Relaxed structures from a DFT study of these cases:
- F in place of one Mo atom 2.3 Å below the Mo/Si-terminated tetragonal MoSi2(110) surface
- F in place of one Mo atom 4.6 Å below the Mo/Si-terminated tetragonal MoSi2(110) surface

They can include metastable forms, forms that only their symmetry keeps from distorting, and reference structures, such as a clean host or a free molecule. Many lattices were held, and may come from another functional. Learned potentials proposed many of the starting structures, and made any amorphous part.

A slab (1 F, 17 Mo and 36 Si atoms), relaxed in rev-vdW-DF2 with the first 18 atoms held:
54
Lattice="7.8727 0 0 -3.9298 6.8142 0 0 0 24.9" pbc="T T F"
Si -0.647 1.121 5.5
Mo 1.969 1.136 5.5
Si 4.585 1.15 5.5
Mo -1.965 3.407 5.5
Si 0.651 3.421 5.5
Si 3.292 3.393 5.5
Si -3.283 5.693 5.5
Si -0.642 5.664 5.5
Mo 1.974 5.678 5.5
Mo 0 0 7.773
Si 2.616 0.014 7.773
Si -1.318 2.286 7.773
Si 1.322 2.257 7.773
Mo 3.938 2.271 7.773
Si -2.612 4.529 7.773
Mo 0.004 4.543 7.773
Si 2.62 4.557 7.773
Si 1.327 6.8 7.773
Si -0.647 1.124 10.046
Mo 1.966 1.133 10.034
Mo -1.961 3.409 10.034
Si 0.653 3.419 10.046
Si -3.281 5.692 10.045
Si -0.644 5.667 10.045
Mo 1.974 5.679 10.047
Si 4.586 1.149 10.051
Si 3.292 3.392 10.051
Mo 0.011 0.007 12.314
Si 2.625 0.018 12.312
Si 1.331 2.262 12.313
Mo 3.938 2.269 12.302
Si 6.547 2.277 12.308
Mo -0.005 4.537 12.313
Si 2.631 4.544 12.34
Si 5.249 4.531 12.307
Si 1.321 6.812 12.34
Si -0.649 1.126 14.578
Mo 1.991 1.141 14.593
Si 0.654 3.427 14.57
Mo 5.893 3.407 14.559
Si -3.278 5.694 14.591
Si -0.638 5.665 14.583
Mo 1.979 5.677 14.566
Si 4.568 1.167 14.693
Si 3.307 3.368 14.68
Mo -0.005 0.017 16.737
Mo -0.014 4.517 16.726
Si 1.118 2.256 16.781
Si 6.493 2.295 16.796
Si -2.57 4.594 16.838
Si 2.622 4.557 16.843
Si 1.372 6.667 16.866
Si -1.325 6.812 16.927
F 2.909 0.65 18.436

A slab (1 F, 17 Mo and 36 Si atoms), relaxed in rev-vdW-DF2 with the first 18 atoms held:
54
Lattice="7.8727 0 0 -3.9298 6.8142 0 0 0 24.9" pbc="T T F"
Si -0.647 1.121 5.5
Mo 1.969 1.136 5.5
Si 4.585 1.15 5.5
Mo -1.965 3.407 5.5
Si 0.651 3.421 5.5
Si 3.292 3.393 5.5
Si -3.283 5.693 5.5
Si -0.642 5.664 5.5
Mo 1.974 5.678 5.5
Mo 0 0 7.773
Si 2.616 0.014 7.773
Si -1.318 2.286 7.773
Si 1.322 2.257 7.773
Mo 3.938 2.271 7.773
Si -2.612 4.529 7.773
Mo 0.004 4.543 7.773
Si 2.62 4.557 7.773
Si 1.327 6.8 7.773
Mo 1.97 1.139 10.046
Mo -1.963 3.403 10.012
Si 3.287 3.4 10.043
Si -3.289 5.703 10.037
Si -0.646 5.672 10.043
Mo 1.97 5.679 10.046
Si -0.653 1.132 10.078
Si 4.592 1.15 10.05
Si 0.648 3.416 10.05
Si -2.602 4.513 12.196
Si 5.25 0.006 12.319
Si 1.308 2.273 12.319
Mo 3.921 2.267 12.299
Mo 0.017 4.556 12.299
Mo -3.925 6.805 12.331
Si -1.356 2.351 12.435
Si 2.652 4.544 12.354
Si -1.319 6.795 12.354
Mo 1.916 1.137 14.572
Si -0.699 1.212 14.62
Si 4.621 1.31 14.617
Si 3.117 3.331 14.635
Si 0.495 3.47 14.617
F -2.547 4.417 14.595
Mo 1.998 5.725 14.572
Si -0.502 5.784 14.635
Si -3.399 5.894 14.668
Si -1.411 2.446 16.731
Mo -0.016 0.028 16.819
Mo 3.896 2.295 16.787
Mo 0.005 4.591 16.787
Si 2.574 0.037 16.895
Si 5.245 0.024 16.898
Si 1.295 2.286 16.898
Si 2.621 4.605 16.895
Si -2.645 4.586 17.354

A slab (1 F, 17 Mo and 36 Si atoms), relaxed in rev-vdW-DF2 with the first 18 atoms held:
54
Lattice="7.8727 0 0 -3.9298 6.8142 0 0 0 24.9" pbc="T T F"
Si -0.647 1.121 5.5
Mo 1.969 1.136 5.5
Si 4.585 1.15 5.5
Mo -1.965 3.407 5.5
Si 0.651 3.421 5.5
Si 3.292 3.393 5.5
Si -3.283 5.693 5.5
Si -0.642 5.664 5.5
Mo 1.974 5.678 5.5
Mo 0 0 7.773
Si 2.616 0.014 7.773
Si -1.318 2.286 7.773
Si 1.322 2.257 7.773
Mo 3.938 2.271 7.773
Si -2.612 4.529 7.773
Mo 0.004 4.543 7.773
Si 2.62 4.557 7.773
Si 1.327 6.8 7.773
Si 3.3 3.378 9.93
Mo 1.955 1.13 10.037
Mo -1.953 3.416 10.037
Si 7.216 1.132 10.052
Si 4.554 1.204 10.131
Si 0.68 3.41 10.08
Si -0.646 5.678 10.052
Mo 1.973 5.68 10.054
Si 4.585 5.662 10.08
Si 2.673 0.17 12.339
Si 6.391 2.314 12.339
F 3.352 3.289 12.305
Mo 0.036 4.563 12.323
Si 2.494 4.777 12.344
Mo 3.91 6.797 12.323
Si 5.196 0.091 12.358
Si 1.145 2.187 12.353
Si -2.462 4.647 12.353
Mo 1.959 1.139 14.605
Si 4.541 1.227 14.621
Mo -1.962 3.418 14.605
Si 0.669 3.42 14.637
Mo 1.968 5.688 14.586
Si 4.582 5.677 14.637
Si -0.653 1.132 14.651
Si -0.648 5.675 14.651
Si 3.301 3.377 14.806
Mo 0.006 0.006 16.786
Mo -0.004 4.541 16.786
Si 2.603 0.015 16.927
Si 1.333 2.24 16.939
Si -1.312 2.298 16.927
Mo 3.948 2.255 16.887
Si -2.602 4.511 16.939
Si 1.331 6.793 16.87
Si 2.596 4.6 16.951
